Relaxed structures from a DFT study of AlHMe2 adsorbed on bare cubic TaN(100), distorted

They can include metastable forms and reference structures, such as a clean host or a free molecule. Learned potentials proposed many of the starting structures, and made any amorphous part.

A slab (1 Al, 2 C, 7 H, 48 N and 48 Ta atoms), relaxed in r2SCAN+rVV10 with the first 32 atoms held:
106
Lattice="12.4087 0 0 0 12.4087 0 0 0 26" pbc="T T F"
N 0 0 5
N 3.102 0 5
N 6.204 0 5
N 9.306 0 5
Ta 1.551 1.551 5
Ta 4.653 1.551 5
Ta 7.755 1.551 5
Ta 10.858 1.551 5
N 0 3.102 5
N 3.102 3.102 5
N 6.204 3.102 5
N 9.306 3.102 5
Ta 1.551 4.653 5
Ta 4.653 4.653 5
Ta 7.755 4.653 5
Ta 10.858 4.653 5
N 0 6.204 5
N 3.102 6.204 5
N 6.204 6.204 5
N 9.306 6.204 5
Ta 1.551 7.755 5
Ta 4.653 7.755 5
Ta 7.755 7.755 5
Ta 10.858 7.755 5
N 0 9.306 5
N 3.102 9.306 5
N 6.204 9.306 5
N 9.306 9.306 5
Ta 1.551 10.858 5
Ta 4.653 10.858 5
Ta 7.755 10.858 5
Ta 10.858 10.858 5
N 10.966 11.017 7.036
N 4.579 1.362 7.105
N 10.833 1.36 7.138
N 7.817 1.658 7.144
N 1.627 1.75 7.105
Ta 9.47 3.103 7.109
N 1.591 4.487 7.111
N 4.599 4.832 7.106
N 10.839 4.842 7.145
Ta 2.877 6.23 7.149
Ta 9.133 6.203 7.106
N 4.578 7.562 7.109
N 10.791 7.633 7.096
N 7.774 7.939 7.143
N 1.542 7.968 7.1
N 1.522 10.648 7.093
N 7.658 10.689 7.136
N 4.61 11.025 7.108
Ta 9.219 12.288 7.147
Ta 0.17 0.013 7.207
Ta 6.262 0.009 7.231
Ta 3.32 3.099 7.154
Ta 6.078 3.076 7.191
Ta 12.324 3.107 7.215
N 7.767 4.459 7.154
Ta 0.107 6.234 7.222
Ta 6.275 6.191 7.21
Ta 3.281 9.309 7.152
Ta 6.022 9.286 7.181
Ta 9.404 9.401 7.193
Ta 2.893 12.383 7.157
Ta 12.241 9.297 7.315
Ta 7.62 1.435 9.245
Ta 4.756 1.467 9.229
Ta 1.423 1.639 9.224
Ta 10.977 1.67 9.236
Ta 10.97 4.516 9.239
Ta 1.425 4.563 9.231
Ta 4.754 4.731 9.224
Ta 7.609 4.752 9.248
Ta 7.555 7.589 9.242
Ta 1.488 7.72 9.198
Ta 4.748 7.651 9.217
Ta 1.495 10.896 9.194
Ta 4.748 10.947 9.225
Ta 7.565 11.008 9.242
N 9.305 3.096 9.343
N 9.268 6.192 9.331
Ta 10.971 7.792 9.282
N 3.132 9.296 9.341
Ta 10.921 10.815 9.28
N 3.061 0.03 9.42
N 9.289 0.023 9.363
N 3.129 3.107 9.354
N 3.056 6.169 9.408
N 9.202 9.288 9.425
N 12.383 0.025 9.536
N 6.226 3.092 9.544
N 6.193 9.298 9.502
N 12.385 6.16 9.56
N 0.123 9.317 9.61
N 0.012 3.099 9.939
N 6.152 0.021 9.96
N 6.157 6.175 9.963
H 10.705 10.675 11.176
Al 9.574 9.382 11.282
H 11.484 7.18 11.433
C 10.659 7.787 11.833
H 9.944 7.061 12.233
H 7.637 10.822 12.243
C 8.141 9.886 12.511
H 7.363 9.119 12.578
H 11.145 8.294 12.68
H 8.547 10.034 13.518

A slab (1 Al, 2 C, 7 H, 48 N and 48 Ta atoms), relaxed in r2SCAN+rVV10 with the first 32 atoms held:
106
Lattice="12.4087 0 0 0 12.4087 0 0 0 26" pbc="T T F"
N 0 0 5
N 3.102 0 5
N 6.204 0 5
N 9.306 0 5
Ta 1.551 1.551 5
Ta 4.653 1.551 5
Ta 7.755 1.551 5
Ta 10.858 1.551 5
N 0 3.102 5
N 3.102 3.102 5
N 6.204 3.102 5
N 9.306 3.102 5
Ta 1.551 4.653 5
Ta 4.653 4.653 5
Ta 7.755 4.653 5
Ta 10.858 4.653 5
N 0 6.204 5
N 3.102 6.204 5
N 6.204 6.204 5
N 9.306 6.204 5
Ta 1.551 7.755 5
Ta 4.653 7.755 5
Ta 7.755 7.755 5
Ta 10.858 7.755 5
N 0 9.306 5
N 3.102 9.306 5
N 6.204 9.306 5
N 9.306 9.306 5
Ta 1.551 10.858 5
Ta 4.653 10.858 5
Ta 7.755 10.858 5
Ta 10.858 10.858 5
N 4.611 1.364 7.102
N 10.857 1.377 7.144
N 1.596 1.738 7.1
N 7.77 1.714 7.147
Ta 9.455 3.093 7.108
N 1.597 4.463 7.102
N 7.766 4.482 7.131
N 4.608 4.832 7.072
N 10.844 4.825 7.145
Ta 9.161 6.205 7.116
N 4.603 7.572 7.105
N 10.842 7.589 7.143
N 1.597 7.946 7.099
N 7.765 7.928 7.139
Ta 9.447 9.321 7.111
N 1.593 10.671 7.099
N 7.76 10.689 7.148
N 4.611 11.044 7.103
N 10.863 11.03 7.144
Ta 9.173 12.402 7.112
Ta 0.156 0.001 7.2
Ta 2.89 0 7.159
Ta 6.294 -0.001 7.235
Ta 3.324 3.1 7.169
Ta 6.052 3.108 7.211
Ta 12.323 3.104 7.23
Ta 0.146 6.205 7.192
Ta 2.893 6.204 7.173
Ta 6.253 6.201 7.245
Ta 3.325 9.309 7.164
Ta 6.048 9.297 7.211
Ta 12.321 9.308 7.231
Ta 7.631 1.433 9.246
Ta 4.779 1.468 9.223
Ta 1.43 1.621 9.22
Ta 10.982 1.667 9.239
Ta 10.983 4.542 9.24
Ta 1.423 4.579 9.22
Ta 7.659 4.759 9.229
Ta 7.649 7.652 9.234
Ta 1.416 7.823 9.214
Ta 10.976 7.867 9.238
Ta 10.976 10.745 9.238
Ta 1.426 10.796 9.218
Ta 4.779 10.953 9.223
Ta 7.63 10.972 9.246
N 3.123 3.101 9.336
N 9.314 3.105 9.341
Ta 4.757 4.738 9.316
N 3.029 6.213 9.339
N 9.317 6.205 9.348
Ta 4.781 7.651 9.325
N 3.119 9.311 9.316
N 9.308 9.305 9.345
N 3.067 0.001 9.371
N 9.301 0 9.353
N 6.259 3.092 9.536
N 12.368 6.204 9.547
N 6.249 9.317 9.543
N 12.37 0.002 9.554
N 6.189 0.002 9.933
N 0.027 3.099 9.908
N 0.026 9.311 9.893
N 6.388 6.194 10.157
H 4.529 4.759 11.237
H 3.924 8.522 11.262
Al 5.5 6.08 11.786
C 4.412 7.771 11.901
H 3.567 7.383 12.488
H 5.036 8.371 12.573
H 6.859 4.618 13.384
C 6.325 5.569 13.473
H 7.048 6.315 13.814
H 5.587 5.449 14.271

A slab (1 Al, 2 C, 7 H, 48 N and 48 Ta atoms), relaxed in r2SCAN+rVV10 with the first 32 atoms held:
106
Lattice="12.4087 0 0 0 12.4087 0 0 0 26" pbc="T T F"
N 0 0 5
N 3.102 0 5
N 6.204 0 5
N 9.306 0 5
Ta 1.551 1.551 5
Ta 4.653 1.551 5
Ta 7.755 1.551 5
Ta 10.858 1.551 5
N 0 3.102 5
N 3.102 3.102 5
N 6.204 3.102 5
N 9.306 3.102 5
Ta 1.551 4.653 5
Ta 4.653 4.653 5
Ta 7.755 4.653 5
Ta 10.858 4.653 5
N 0 6.204 5
N 3.102 6.204 5
N 6.204 6.204 5
N 9.306 6.204 5
Ta 1.551 7.755 5
Ta 4.653 7.755 5
Ta 7.755 7.755 5
Ta 10.858 7.755 5
N 0 9.306 5
N 3.102 9.306 5
N 6.204 9.306 5
N 9.306 9.306 5
Ta 1.551 10.858 5
Ta 4.653 10.858 5
Ta 7.755 10.858 5
Ta 10.858 10.858 5
N 1.485 4.455 7.037
Ta 2.871 0.022 7.145
N 4.549 1.411 7.108
N 10.809 1.361 7.126
N 7.78 1.717 7.149
N 1.576 1.768 7.11
Ta 9.459 3.115 7.118
N 7.745 4.468 7.115
N 10.876 4.837 7.119
N 4.717 4.852 7.066
Ta 9.169 6.189 7.123
N 4.625 7.534 7.113
N 10.839 7.587 7.148
N 1.643 7.898 7.113
N 7.804 7.942 7.127
Ta 3.317 9.28 7.145
Ta 9.476 9.321 7.111
N 1.608 10.676 7.102
N 7.752 10.677 7.143
N 4.585 11.039 7.109
N 10.855 11.04 7.137
Ta 9.133 12.388 7.11
Ta 0.13 0.012 7.196
Ta 6.264 0.004 7.209
Ta 6.049 3.089 7.222
Ta 12.273 3.093 7.241
Ta 3.26 3.19 7.2
Ta 2.933 6.128 7.202
Ta 0.173 6.217 7.217
Ta 6.347 6.21 7.246
Ta 6.079 9.302 7.204
Ta 12.337 9.309 7.21
Ta 4.782 1.45 9.224
Ta 7.621 1.434 9.247
Ta 1.46 1.573 9.208
Ta 10.937 1.628 9.22
Ta 10.956 4.552 9.216
Ta 7.68 4.767 9.205
Ta 7.691 7.689 9.212
Ta 1.386 7.919 9.237
Ta 4.805 7.864 9.207
Ta 10.989 7.888 9.246
Ta 10.991 10.749 9.244
Ta 1.432 10.779 9.225
Ta 4.777 10.943 9.229
Ta 7.631 10.976 9.244
N 9.296 0.004 9.349
Ta 1.448 4.598 9.261
Ta 4.733 4.581 9.25
N 3.124 3.021 9.401
N 9.309 3.097 9.361
N 9.323 6.217 9.361
N 3.091 6.263 9.427
N 3.141 9.334 9.383
N 9.321 9.323 9.356
N 3.067 12.39 9.361
N 6.276 3.077 9.541
N 12.366 6.23 9.501
N 6.146 6.233 9.625
N 6.276 9.34 9.612
N 12.368 12.407 9.564
N 0.002 3.058 9.737
N 6.192 -0.001 9.97
N 12.399 9.34 10
H 1.671 4.782 11.165
Al 2.986 5.877 11.276
H 5.197 3.997 11.378
C 4.524 4.732 11.853
H 1.589 7.926 12.093
H 5.205 5.402 12.388
C 2.473 7.37 12.435
H 4 4.105 12.588
H 3.275 8.105 12.552
H 2.217 6.998 13.434

A slab (1 Al, 2 C, 7 H, 48 N and 48 Ta atoms), relaxed in r2SCAN+rVV10 with the first 32 atoms held:
106
Lattice="12.4087 0 0 0 12.4087 0 0 0 26" pbc="T T F"
N 0 0 5
N 3.102 0 5
N 6.204 0 5
N 9.306 0 5
Ta 1.551 1.551 5
Ta 4.653 1.551 5
Ta 7.755 1.551 5
Ta 10.858 1.551 5
N 0 3.102 5
N 3.102 3.102 5
N 6.204 3.102 5
N 9.306 3.102 5
Ta 1.551 4.653 5
Ta 4.653 4.653 5
Ta 7.755 4.653 5
Ta 10.858 4.653 5
N 0 6.204 5
N 3.102 6.204 5
N 6.204 6.204 5
N 9.306 6.204 5
Ta 1.551 7.755 5
Ta 4.653 7.755 5
Ta 7.755 7.755 5
Ta 10.858 7.755 5
N 0 9.306 5
N 3.102 9.306 5
N 6.204 9.306 5
N 9.306 9.306 5
Ta 1.551 10.858 5
Ta 4.653 10.858 5
Ta 7.755 10.858 5
Ta 10.858 10.858 5
N 4.756 1.378 7.022
Ta 9.116 0.018 7.145
N 10.816 1.387 7.106
N 1.476 1.729 7.136
N 7.728 1.757 7.104
N 1.575 4.451 7.136
N 7.753 4.463 7.127
N 4.566 4.789 7.098
N 10.778 4.843 7.105
Ta 2.902 6.192 7.118
Ta 9.087 6.196 7.133
N 4.596 7.581 7.104
N 10.809 7.583 7.101
N 7.775 7.947 7.119
Ta 3.29 9.325 7.14
N 7.809 10.647 7.121
N 10.784 11.033 7.103
N 4.634 11.063 7.109
Ta 2.995 0.105 7.157
Ta 3.238 3.018 7.195
Ta 9.474 3.101 7.156
Ta 12.237 3.119 7.186
Ta 0.066 6.214 7.2
Ta 6.261 6.193 7.207
N 1.578 7.956 7.151
Ta 6.083 9.305 7.211
Ta 9.508 9.303 7.158
Ta 12.293 9.332 7.191
N 1.621 10.738 7.159
Ta 0.065 12.4 7.214
Ta 6.358 12.397 7.223
Ta 6.033 3.124 7.274
Ta 1.357 1.404 9.248
Ta 7.667 1.47 9.208
Ta 10.942 1.458 9.221
Ta 1.349 4.817 9.235
Ta 7.633 4.767 9.239
Ta 10.939 4.751 9.213
Ta 1.41 7.67 9.244
Ta 4.759 7.723 9.214
Ta 7.638 7.686 9.233
Ta 10.959 7.696 9.217
Ta 4.732 10.807 9.197
Ta 7.662 10.909 9.219
Ta 10.958 10.935 9.223
Ta 4.71 1.512 9.262
N 9.312 3.113 9.311
Ta 4.778 4.757 9.283
N 3.12 9.294 9.334
N 9.329 9.308 9.32
Ta 1.399 10.973 9.258
N 3.046 3.123 9.397
N 3.062 6.223 9.373
N 9.276 6.227 9.418
N 3.066 12.368 9.396
N 9.277 12.393 9.446
N 6.271 3.109 9.535
N 12.399 3.111 9.502
N 0.022 9.316 9.557
N 6.243 9.301 9.624
N 6.172 12.373 9.651
N 12.355 6.234 9.937
N 6.231 6.263 9.904
N 12.348 12.387 9.974
H 4.501 1.701 11.154
Al 3.349 2.98 11.255
H 5.132 5.209 11.54
C 4.33 4.571 11.937
H 1.36 1.407 12
H 3.583 5.269 12.33
C 1.861 2.32 12.351
H 1.076 3.07 12.483
H 4.829 4.093 12.793
H 2.25 2.066 13.344

A slab (1 Al, 2 C, 7 H, 48 N and 48 Ta atoms), relaxed in rev-vdW-DF2 with the first 32 atoms held:
106
Lattice="12.4534 0 0 0 12.4534 0 0 0 26.0936" pbc="T T F"
N 0 0 5.018
N 3.113 0 5.018
N 6.226 0 5.018
N 9.339 0 5.018
Ta 1.557 1.557 5.018
Ta 4.67 1.557 5.018
Ta 7.783 1.557 5.018
Ta 10.897 1.557 5.018
N 0 3.113 5.018
N 3.113 3.113 5.018
N 6.226 3.113 5.018
N 9.339 3.113 5.018
Ta 1.557 4.67 5.018
Ta 4.67 4.67 5.018
Ta 7.783 4.67 5.018
Ta 10.897 4.67 5.018
N 0 6.226 5.018
N 3.113 6.226 5.018
N 6.226 6.226 5.018
N 9.339 6.226 5.018
Ta 1.557 7.783 5.018
Ta 4.67 7.783 5.018
Ta 7.783 7.783 5.018
Ta 10.897 7.783 5.018
N 0 9.339 5.018
N 3.113 9.339 5.018
N 6.226 9.339 5.018
N 9.339 9.339 5.018
Ta 1.557 10.897 5.018
Ta 4.67 10.897 5.018
Ta 7.783 10.897 5.018
Ta 10.897 10.897 5.018
N 4.647 1.385 7.145
N 4.64 4.831 7.1
N 4.633 7.619 7.132
N 4.648 11.07 7.145
Ta 0.125 0.001 7.246
Ta 2.943 0 7.177
Ta 9.193 0 7.157
N 10.889 1.385 7.157
N 1.577 1.737 7.156
N 7.794 1.726 7.171
Ta 3.303 3.114 7.189
Ta 6.09 3.125 7.246
Ta 9.491 3.106 7.162
N 1.577 4.485 7.154
N 7.794 4.5 7.155
N 10.877 4.841 7.157
Ta 0.117 6.226 7.243
Ta 2.951 6.223 7.193
Ta 9.181 6.229 7.165
N 10.877 7.615 7.156
N 1.583 7.965 7.152
N 7.795 7.957 7.162
Ta 3.306 9.342 7.186
Ta 6.089 9.329 7.247
Ta 9.488 9.348 7.162
N 1.577 10.717 7.153
N 7.792 10.727 7.171
N 10.89 11.068 7.156
Ta 6.325 0.001 7.258
Ta 12.345 3.114 7.254
Ta 6.276 6.227 7.251
Ta 12.345 9.341 7.251
Ta 1.463 1.523 9.27
Ta 4.763 1.5 9.265
Ta 7.68 1.465 9.284
Ta 10.979 1.605 9.262
Ta 10.974 4.625 9.262
Ta 1.452 4.703 9.265
Ta 7.695 4.763 9.269
Ta 1.442 7.748 9.261
Ta 7.689 7.696 9.274
Ta 10.971 7.827 9.26
N 3.124 9.344 9.346
Ta 1.461 10.94 9.267
Ta 10.979 10.853 9.261
Ta 4.766 10.968 9.263
Ta 7.679 10.989 9.284
N 9.338 0.001 9.429
N 3.124 3.113 9.365
N 9.339 3.115 9.396
Ta 4.744 4.739 9.352
N 3.046 6.238 9.433
N 9.351 6.228 9.43
Ta 4.769 7.702 9.364
N 9.338 9.342 9.396
N 3.082 0.002 9.464
N 6.264 3.107 9.572
N 6.259 9.352 9.581
N 12.407 0.003 9.694
N 0.036 3.113 9.7
N 12.399 6.226 9.685
N 0.035 9.344 9.692
N 6.208 0.004 9.863
N 6.396 6.222 10.154
H 4.548 4.776 11.283
H 3.938 8.577 11.31
Al 5.529 6.109 11.811
C 4.437 7.811 11.937
H 3.591 7.413 12.531
H 5.079 8.407 12.611
H 6.906 4.638 13.401
C 6.392 5.608 13.492
H 7.143 6.354 13.795
H 5.666 5.519 14.317

A slab (1 Al, 2 C, 7 H, 48 N and 48 Ta atoms), relaxed in vdW-DF2 with the first 32 atoms held:
106
Lattice="12.7711 0 0 0 12.7711 0 0 0 26.7592" pbc="T T F"
N 0 0 5.146
N 3.193 0 5.146
N 6.385 0 5.146
N 9.578 0 5.146
Ta 1.596 1.596 5.146
Ta 4.789 1.596 5.146
Ta 7.981 1.596 5.146
Ta 11.175 1.596 5.146
N 0 3.193 5.146
N 3.193 3.193 5.146
N 6.385 3.193 5.146
N 9.578 3.193 5.146
Ta 1.596 4.789 5.146
Ta 4.789 4.789 5.146
Ta 7.981 4.789 5.146
Ta 11.175 4.789 5.146
N 0 6.385 5.146
N 3.193 6.385 5.146
N 6.385 6.385 5.146
N 9.578 6.385 5.146
Ta 1.596 7.981 5.146
Ta 4.789 7.981 5.146
Ta 7.981 7.981 5.146
Ta 11.175 7.981 5.146
N 0 9.578 5.146
N 3.193 9.578 5.146
N 6.385 9.578 5.146
N 9.578 9.578 5.146
Ta 1.596 11.175 5.146
Ta 4.789 11.175 5.146
Ta 7.981 11.175 5.146
Ta 11.175 11.175 5.146
N 4.735 1.408 7.327
N 1.663 1.811 7.322
Ta 9.708 3.243 7.315
N 1.644 4.617 7.324
N 4.742 4.96 7.275
Ta 9.454 6.319 7.32
N 4.721 7.763 7.321
N 1.659 8.173 7.326
Ta 9.642 9.739 7.334
N 1.649 11 7.325
N 4.742 11.348 7.327
Ta 9.523 12.613 7.338
Ta 0.198 0.027 7.407
Ta 2.96 0.012 7.379
N 11.142 1.443 7.36
N 8.047 1.668 7.361
Ta 3.441 3.186 7.39
Ta 6.219 3.175 7.429
N 7.959 4.593 7.39
N 11.196 4.978 7.392
Ta 0.16 6.411 7.404
Ta 2.948 6.391 7.386
N 11.107 7.902 7.352
N 8.027 8.129 7.36
Ta 6.196 9.546 7.42
Ta 3.433 9.572 7.381
N 7.866 11.024 7.381
N 11.303 11.325 7.367
Ta 12.705 3.209 7.486
Ta 6.424 6.348 7.494
Ta 12.727 9.584 7.509
Ta 6.435 12.757 7.517
Ta 7.856 1.43 9.545
Ta 1.452 1.719 9.537
Ta 11.327 1.742 9.54
Ta 1.431 4.69 9.538
Ta 7.843 4.92 9.548
Ta 4.934 7.849 9.545
Ta 7.846 7.841 9.527
Ta 1.431 8.104 9.543
Ta 11.306 8.139 9.539
Ta 1.451 11.08 9.546
N 3.186 0.001 9.596
Ta 4.958 1.454 9.551
N 3.189 3.209 9.575
N 9.624 3.186 9.59
Ta 11.315 4.646 9.565
Ta 4.896 4.863 9.623
N 3.149 6.383 9.57
N 9.541 6.38 9.594
N 3.196 9.566 9.576
N 9.591 9.574 9.599
Ta 11.311 11.048 9.56
Ta 4.937 11.271 9.551
Ta 7.845 11.295 9.573
N 9.57 12.759 9.608
N 12.747 0.01 9.8
N 6.46 3.15 9.792
N 12.714 6.405 9.785
N 6.425 9.57 9.805
N 0.018 3.194 10.286
N 0.013 9.592 10.279
N 6.379 12.752 10.296
N 6.517 6.409 10.506
H 4.736 4.87 11.56
H 4.213 8.384 11.845
Al 5.751 6.127 12.24
C 4.597 7.721 12.639
H 3.694 7.391 13.167
H 7.336 4.386 13.309
H 5.147 8.394 13.308
C 6.841 5.298 13.659
H 7.625 5.978 14.012
H 6.238 5.023 14.531

A slab (48 N and 48 Ta atoms), relaxed in vdW-DF2 with the first 32 atoms held:
96
Lattice="12.7711 0 0 0 12.7711 0 0 0 26.7592" pbc="T T F"
N 0 0 5.146
N 3.193 0 5.146
N 6.385 0 5.146
N 9.578 0 5.146
Ta 1.596 1.596 5.146
Ta 4.789 1.596 5.146
Ta 7.981 1.596 5.146
Ta 11.175 1.596 5.146
N 0 3.193 5.146
N 3.193 3.193 5.146
N 6.385 3.193 5.146
N 9.578 3.193 5.146
Ta 1.596 4.789 5.146
Ta 4.789 4.789 5.146
Ta 7.981 4.789 5.146
Ta 11.175 4.789 5.146
N 0 6.385 5.146
N 3.193 6.385 5.146
N 6.385 6.385 5.146
N 9.578 6.385 5.146
Ta 1.596 7.981 5.146
Ta 4.789 7.981 5.146
Ta 7.981 7.981 5.146
Ta 11.175 7.981 5.146
N 0 9.578 5.146
N 3.193 9.578 5.146
N 6.385 9.578 5.146
N 9.578 9.578 5.146
Ta 1.596 11.175 5.146
Ta 4.789 11.175 5.146
Ta 7.981 11.175 5.146
Ta 11.175 11.175 5.146
N 4.73 1.4 7.326
N 1.661 1.811 7.323
Ta 9.695 3.266 7.323
N 1.65 4.621 7.329
N 4.74 4.957 7.327
Ta 9.466 6.311 7.323
N 4.73 7.765 7.321
N 1.66 8.178 7.326
Ta 9.642 9.73 7.338
N 1.653 11 7.327
N 4.74 11.349 7.325
Ta 9.521 12.622 7.34
Ta 0.192 0.028 7.407
Ta 2.956 0.012 7.379
N 11.136 1.457 7.36
N 8.046 1.679 7.356
Ta 3.437 3.18 7.376
Ta 6.221 3.164 7.407
N 7.948 4.598 7.395
N 11.213 4.979 7.397
Ta 0.169 6.414 7.406
Ta 2.951 6.398 7.377
N 11.114 7.9 7.354
N 8.027 8.122 7.357
Ta 6.198 9.55 7.406
Ta 3.434 9.566 7.378
N 7.87 11.027 7.373
N 11.291 11.326 7.381
Ta 12.709 3.214 7.492
Ta 6.452 6.365 7.49
Ta 12.728 9.589 7.512
Ta 6.433 12.764 7.513
Ta 7.849 1.434 9.544
Ta 1.456 1.724 9.537
Ta 11.33 1.75 9.544
Ta 1.453 4.689 9.543
Ta 4.938 4.886 9.542
Ta 7.831 7.827 9.542
Ta 4.934 7.854 9.536
Ta 1.443 8.113 9.548
Ta 11.313 8.146 9.542
Ta 1.459 11.079 9.549
Ta 4.935 11.267 9.548
N 3.186 0.001 9.595
Ta 4.949 1.464 9.551
N 3.208 3.203 9.588
N 9.63 3.195 9.599
Ta 11.326 4.649 9.572
Ta 7.837 4.928 9.569
N 3.184 6.374 9.587
N 9.533 6.385 9.596
N 3.208 9.574 9.595
N 9.605 9.585 9.604
Ta 11.323 11.047 9.572
Ta 7.845 11.303 9.567
N 9.559 12.768 9.606
N 12.746 0.014 9.797
N 6.433 3.171 9.789
N 12.728 6.407 9.787
N 6.416 9.563 9.796
N 0.025 3.2 10.291
N 6.366 6.377 10.287
N 0.021 9.591 10.291
N 6.371 12.755 10.288
